Relaxed surfaces of Ca4Ir6O19 (I23)

Miller indices refer to the conventional cell with roughly a = 9.2 Å. A slab's termination, or an adsorbate's site, needn't be the most stable one. Unless it was free, the lattice is the bulk crystal's, which may come from another functional.

A (100) slab with OH added as an adsorbate (8 Ca, 1 H, 12 Ir and 39 O atoms), relaxed in RPBE with the first 29 atoms held:
60
Lattice="9.2383 0 0 0 9.2383 0 0 0 24.9751" pbc="T T F"
O 0.113 3.052 6.235
O 9.126 6.187 6.235
Ir 0 4.619 7.137
O 7.346 4.582 7.336
O 1.892 4.656 7.336
O 4.619 4.619 7.559
Ca 1.216 1.616 7.93
Ca 8.022 7.622 7.93
O 3.093 2.665 8.769
O 9.22 3.336 8.83
Ir 6.124 4.583 8.786
Ir 3.115 4.655 8.786
O 0.018 5.903 8.83
O 6.146 6.573 8.769
O 3.283 0.02 8.856
O 6.201 2.625 8.923
O 3.037 6.613 8.923
O 5.955 9.219 8.856
O 0 0 8.999
Ir 4.634 1.497 9.066
Ir 4.605 7.741 9.066
O 4.619 4.619 10.108
Ca 7.781 1.225 10.293
Ir 0 4.619 10.324
Ca 1.457 8.013 10.293
O 1.961 4.553 10.382
O 7.278 4.685 10.382
O 4.545 1.568 10.958
O 4.693 7.67 10.958
O 9.115 3.054 11.519
O 9.206 6.143 11.547
O 2.703 0.057 12.023
O 6.613 0.05 12.093
Ir 4.65 9.237 12.142
Ca 3.239 3.467 12.164
O 0.019 0.084 12.334
Ca 6.138 5.926 12.334
O 1.642 7.33 13.26
Ir 0.061 3.145 13.395
O 1.467 4.605 13.406
O 4.668 4.635 13.531
Ir 0.109 6.105 13.486
Ir 1.56 0.04 13.611
O 4.66 1.264 13.647
O 1.583 1.993 13.571
O 7.78 7.261 13.586
O 4.67 7.932 13.619
O 8.007 4.597 13.741
Ir 7.783 9.212 13.678
O 7.77 1.954 13.751
Ca 5.867 3.011 14.596
Ca 3.181 6.195 14.567
O 0.077 9.138 14.869
O 2.759 9.196 15.069
O 6.563 9.186 15.134
Ir 4.661 9.189 15.314
O 0.666 6.106 15.444
H 0.414 6.974 15.812
O 4.743 1.505 16.234
O 4.538 7.636 16.217

A (100) slab with O2H added as an adsorbate (8 Ca, 1 H, 12 Ir and 40 O atoms), relaxed in RPBE with the first 29 atoms held:
61
Lattice="9.2383 0 0 0 9.2383 0 0 0 24.9751" pbc="T T F"
O 0.113 3.052 6.235
O 9.126 6.187 6.235
Ir 0 4.619 7.137
O 7.346 4.582 7.336
O 1.892 4.656 7.336
O 4.619 4.619 7.559
Ca 1.216 1.616 7.93
Ca 8.022 7.622 7.93
O 3.093 2.665 8.769
O 9.22 3.336 8.83
Ir 6.124 4.583 8.786
Ir 3.115 4.655 8.786
O 0.018 5.903 8.83
O 6.146 6.573 8.769
O 3.283 0.02 8.856
O 6.201 2.625 8.923
O 3.037 6.613 8.923
O 5.955 9.219 8.856
O 0 0 8.999
Ir 4.634 1.497 9.066
Ir 4.605 7.741 9.066
O 4.619 4.619 10.108
Ca 7.781 1.225 10.293
Ir 0 4.619 10.324
Ca 1.457 8.013 10.293
O 1.961 4.553 10.382
O 7.278 4.685 10.382
O 4.545 1.568 10.958
O 4.693 7.67 10.958
O 9.153 3.038 11.498
O 0.072 6.143 11.56
O 2.686 0.008 12.053
Ir 4.638 0.005 12.144
O 6.599 0.065 12.102
Ca 3.175 3.477 12.209
O 0.006 0.042 12.348
Ca 6.113 5.851 12.269
Ir 0.013 3.139 13.385
O 1.406 4.6 13.407
O 4.622 4.653 13.536
Ir 0.017 6.075 13.515
O 7.727 7.245 13.537
O 1.583 7.305 13.482
Ir 1.531 0.032 13.638
O 4.643 1.292 13.637
O 1.536 1.976 13.587
O 7.849 4.551 13.588
O 4.652 7.968 13.642
Ir 7.764 9.196 13.683
O 7.773 1.929 13.787
Ca 5.878 3.063 14.567
Ca 3.283 6.268 14.63
O 0.054 9.096 14.914
O 2.748 0.006 15.096
O 6.545 9.187 15.131
Ir 4.649 0.014 15.321
O 0.16 5.825 15.449
H 0.714 7.606 15.969
O 4.745 1.572 16.223
O 1.086 6.709 16.183
O 4.543 7.708 16.247

A (100) slab with O2H added as an adsorbate (8 Ca, 1 H, 12 Ir and 40 O atoms), relaxed in RPBE with the first 29 atoms held:
61
Lattice="9.2383 0 0 0 9.2383 0 0 0 24.9751" pbc="T T F"
O 0.113 3.052 6.235
O 9.126 6.187 6.235
Ir 0 4.619 7.137
O 7.346 4.582 7.336
O 1.892 4.656 7.336
O 4.619 4.619 7.559
Ca 1.216 1.616 7.93
Ca 8.022 7.622 7.93
O 3.093 2.665 8.769
O 9.22 3.336 8.83
Ir 6.124 4.583 8.786
Ir 3.115 4.655 8.786
O 0.018 5.903 8.83
O 6.146 6.573 8.769
O 3.283 0.02 8.856
O 6.201 2.625 8.923
O 3.037 6.613 8.923
O 5.955 9.219 8.856
O 0 0 8.999
Ir 4.634 1.497 9.066
Ir 4.605 7.741 9.066
O 4.619 4.619 10.108
Ca 7.781 1.225 10.293
Ir 0 4.619 10.324
Ca 1.457 8.013 10.293
O 1.961 4.553 10.382
O 7.278 4.685 10.382
O 4.545 1.568 10.958
O 4.693 7.67 10.958
O 9.148 3.178 11.645
O 0.049 6.153 11.558
O 2.682 0.005 12.006
O 6.594 0.01 12.05
Ir 4.634 9.236 12.135
Ca 3.155 3.448 12.191
O 0.004 0.015 12.286
Ca 6.118 5.832 12.318
O 1.588 1.988 13.42
O 1.409 4.603 13.379
O 1.607 7.335 13.424
O 7.683 1.955 13.543
Ir 0.045 6.117 13.49
Ir 1.531 0.046 13.583
O 4.642 1.277 13.618
Ir 0.022 3.146 13.601
O 4.607 4.631 13.551
O 7.866 4.636 13.585
O 7.736 7.258 13.589
O 4.63 7.95 13.621
Ir 7.758 9.209 13.626
Ca 5.899 3.046 14.561
Ca 3.175 6.177 14.61
O 0.04 0.027 14.807
O 2.734 0.039 15.05
O 6.534 9.216 15.084
Ir 4.633 9.226 15.293
O 0.069 3.226 15.377
O 0.551 6.062 15.435
H 0.295 5.18 15.78
O 4.734 1.545 16.197
O 4.508 7.689 16.211

A (100) slab (16 Ca, 24 Ir and 76 O atoms), relaxed in r2SCAN:
116
Lattice="9.0746 0 0 0 9.0746 0 0 0 33.8267" pbc="T T F"
O 0.138 2.994 7.473
O 8.936 6.081 7.473
Ir 0 4.537 8.356
O 7.196 4.491 8.565
O 1.878 4.584 8.565
O 4.537 4.537 8.807
Ca 1.238 1.519 9.162
Ca 7.837 7.556 9.162
O 3.23 0.04 9.909
O 5.845 9.035 9.909
O 3.037 2.628 10.004
O 0.009 3.278 10.025
Ir 6.028 4.49 10.013
Ir 3.046 4.585 10.013
O 9.065 5.796 10.025
O 6.038 6.446 10.004
O 6.152 2.567 10.136
O 2.923 6.507 10.136
O 0 0 10.208
Ir 4.58 1.472 10.195
Ir 4.495 7.603 10.195
O 4.537 4.537 11.312
Ir 0 4.537 11.494
Ca 7.771 1.325 11.564
O 1.93 4.502 11.605
O 7.144 4.573 11.605
Ca 1.304 7.749 11.564
O 4.491 1.568 12.051
O 4.583 7.506 12.051
O 9.048 2.995 12.683
O 0.026 6.079 12.683
O 6.458 0.032 13.068
O 2.617 9.042 13.068
Ir 4.537 0 13.212
Ca 3.18 3.3 13.337
Ca 5.894 5.774 13.337
O 0 0 13.374
O 1.587 1.934 14.538
O 7.488 7.141 14.538
O 7.488 1.923 14.616
Ir 0.001 3.043 14.621
O 1.297 4.54 14.609
O 4.537 4.537 14.61
O 7.778 4.534 14.609
Ir -0.001 6.031 14.621
O 1.587 7.152 14.616
Ir 1.496 0.015 14.678
O 4.545 1.329 14.669
O 4.53 7.745 14.669
Ir 7.579 9.059 14.678
Ca 5.818 3.205 15.899
Ca 3.257 5.87 15.899
O 0 0 15.953
Ir 4.537 0 16.137
O 2.606 0.062 16.263
O 6.468 9.012 16.263
O 0.062 2.958 16.532
O 9.013 6.117 16.532
O 4.6 1.58 17.294
O 4.475 7.495 17.294
O 7.144 4.475 17.564
O 1.931 4.599 17.564
Ir 0 4.537 17.689
Ca 1.28 1.333 17.927
O 4.537 4.537 17.873
Ca 7.794 7.742 17.927
Ir 6.033 4.522 19.148
Ir 3.041 4.553 19.148
O 0 0 19.216
O 3.241 0.003 19.217
Ir 4.538 1.494 19.204
O 2.951 2.615 19.21
O 0.007 3.208 19.157
O 9.067 5.867 19.157
O 6.124 6.46 19.21
Ir 4.537 7.58 19.204
O 5.834 9.072 19.217
O 6.124 2.603 19.288
O 2.95 6.471 19.288
Ca 7.717 1.237 20.489
O 4.537 4.537 20.452
Ca 1.357 7.838 20.489
Ir 0 4.537 20.614
O 1.92 4.505 20.758
O 7.154 4.57 20.758
O 4.511 1.542 21.142
O 4.564 7.533 21.142
O 9.028 2.969 21.774
O 0.047 6.105 21.774
O 6.468 0.035 22.221
O 2.607 9.039 22.221
Ir 4.537 0 22.332
Ca 3.234 3.212 22.262
Ca 5.841 5.862 22.262
O 0 0 22.514
Ir 0.042 3.066 23.631
O 4.537 4.537 23.618
Ir 9.032 6.009 23.631
O 1.614 1.97 23.689
O 7.461 7.104 23.689
Ir 1.491 0.047 23.813
O 4.547 1.259 23.801
O 7.574 1.909 23.822
O 1.501 7.166 23.822
O 4.528 7.815 23.801
Ir 7.584 9.027 23.813
O 7.767 4.498 23.916
O 1.307 4.577 23.916
Ca 5.775 3.018 24.665
Ca 3.3 6.056 24.665
O 0 0 25.019
O 2.659 0.047 25.261
O 6.416 9.028 25.261
Ir 4.537 0 25.47
O 4.676 1.543 26.354
O 4.399 7.531 26.354

A (110) slab (16 Ca, 24 Ir and 76 O atoms), relaxed in r2SCAN with the first 40 atoms held:
116
Lattice="9.0746 0 0 0 12.8334 0 0 0 27.8233" pbc="T T F"
O 4.49 6.16 11.8
O 9.028 12.576 11.8
Ir 1.493 3.208 12.522
Ir 7.582 3.208 12.522
Ir 3.044 9.625 12.522
Ir 6.03 9.625 12.522
O 4.49 0.257 13.244
O 9.028 6.674 13.244
O 0 2.293 13.437
O 4.537 4.124 13.437
O 4.537 8.71 13.437
O 0 10.54 13.437
O 6.477 2.061 13.603
Ir 4.537 2.153 13.578
O 1.94 8.477 13.603
Ir 0 8.569 13.578
O 2.597 2.127 13.67
O 7.135 8.544 13.67
Ca 7.778 0 13.897
O 7.498 4.547 13.927
O 1.576 4.613 13.86
Ca 3.241 6.417 13.897
O 2.961 10.964 13.927
O 6.114 11.03 13.86
Ir 0 5.361 14.674
Ir 4.537 11.778 14.674
O 4.584 2.486 15.473
O 0.047 8.903 15.473
O 0 0 15.73
O 3.243 0 15.73
O 5.832 0 15.73
Ca 1.297 1.834 15.73
Ca 5.834 4.583 15.73
O 1.294 6.417 15.73
O 4.537 6.417 15.73
O 7.78 6.417 15.73
Ca 5.834 8.25 15.73
Ca 1.297 11 15.73
O 0.047 3.93 15.987
O 4.584 10.347 15.987
O 3.034 3.965 8.306
O 7.571 10.381 8.306
O 5.895 3.651 8.515
O 1.358 10.068 8.515
Ir 4.527 4.698 8.866
Ir 9.064 11.114 8.866
O 8.992 2.41 9.102
O 4.455 8.827 9.102
O 3.298 6.283 9.325
O 7.836 12.7 9.325
O 5.688 6.178 9.44
O 1.151 12.594 9.441
Ca 1.073 4.437 9.501
Ca 5.61 10.854 9.501
O 0.119 6.333 9.638
O 4.656 12.75 9.638
Ca 5.953 1.578 9.675
Ca 1.416 7.995 9.675
Ir 0.014 1.029 10.241
Ir 4.551 7.446 10.241
Ca 3.177 -0.001 11.165
O 1.557 1.807 11.167
Ca 7.714 6.416 11.164
O 6.095 8.224 11.167
O 7.571 1.744 11.253
O 2.623 4.223 11.349
O 3.033 8.161 11.253
O 7.16 10.64 11.349
O 6.439 4.235 11.373
O 1.902 10.652 11.373
Ir 4.523 4.298 11.465
Ir 9.06 10.715 11.465
O 4.541 2.304 11.589
O 9.063 4.088 11.6
O 0.004 8.72 11.589
O 4.526 10.505 11.6
Ir 4.55 1.061 16.768
Ir 0.013 7.477 16.768
Ca 3.171 6.415 17.501
Ca 7.709 12.832 17.501
O 2.911 1.79 17.614
O 7.448 8.207 17.614
O 6.052 1.851 17.719
O 1.515 8.268 17.719
O 0.011 2.305 17.907
Ir 0.007 4.285 17.896
O 7.116 4.382 17.875
O 4.549 8.722 17.907
Ir 4.545 10.702 17.896
O 2.579 10.799 17.875
O 1.943 4.413 17.957
O 6.48 10.83 17.957
O 4.533 4.105 18.09
O 9.071 10.521 18.09
O 9.03 6.173 18.22
O 4.492 12.59 18.22
Ir 3.03 3.148 18.925
Ir 7.568 9.565 18.925
Ir 5.998 3.248 19.097
Ir 1.461 9.665 19.097
O 0.11 0.143 19.38
Ca 6.989 6.341 19.397
O 4.647 6.56 19.38
Ca 2.452 12.758 19.397
Ir 9.005 1.951 19.771
O 9.026 3.942 19.779
Ir 4.468 8.368 19.771
O 4.488 10.359 19.779
O 4.44 2.408 19.964
O 8.977 8.824 19.964
O 1.828 2.1 20.07
O 7.204 2.064 20.112
O 2.666 8.48 20.112
O 6.365 8.517 20.07
O 6.181 4.495 20.398
O 1.643 10.912 20.399
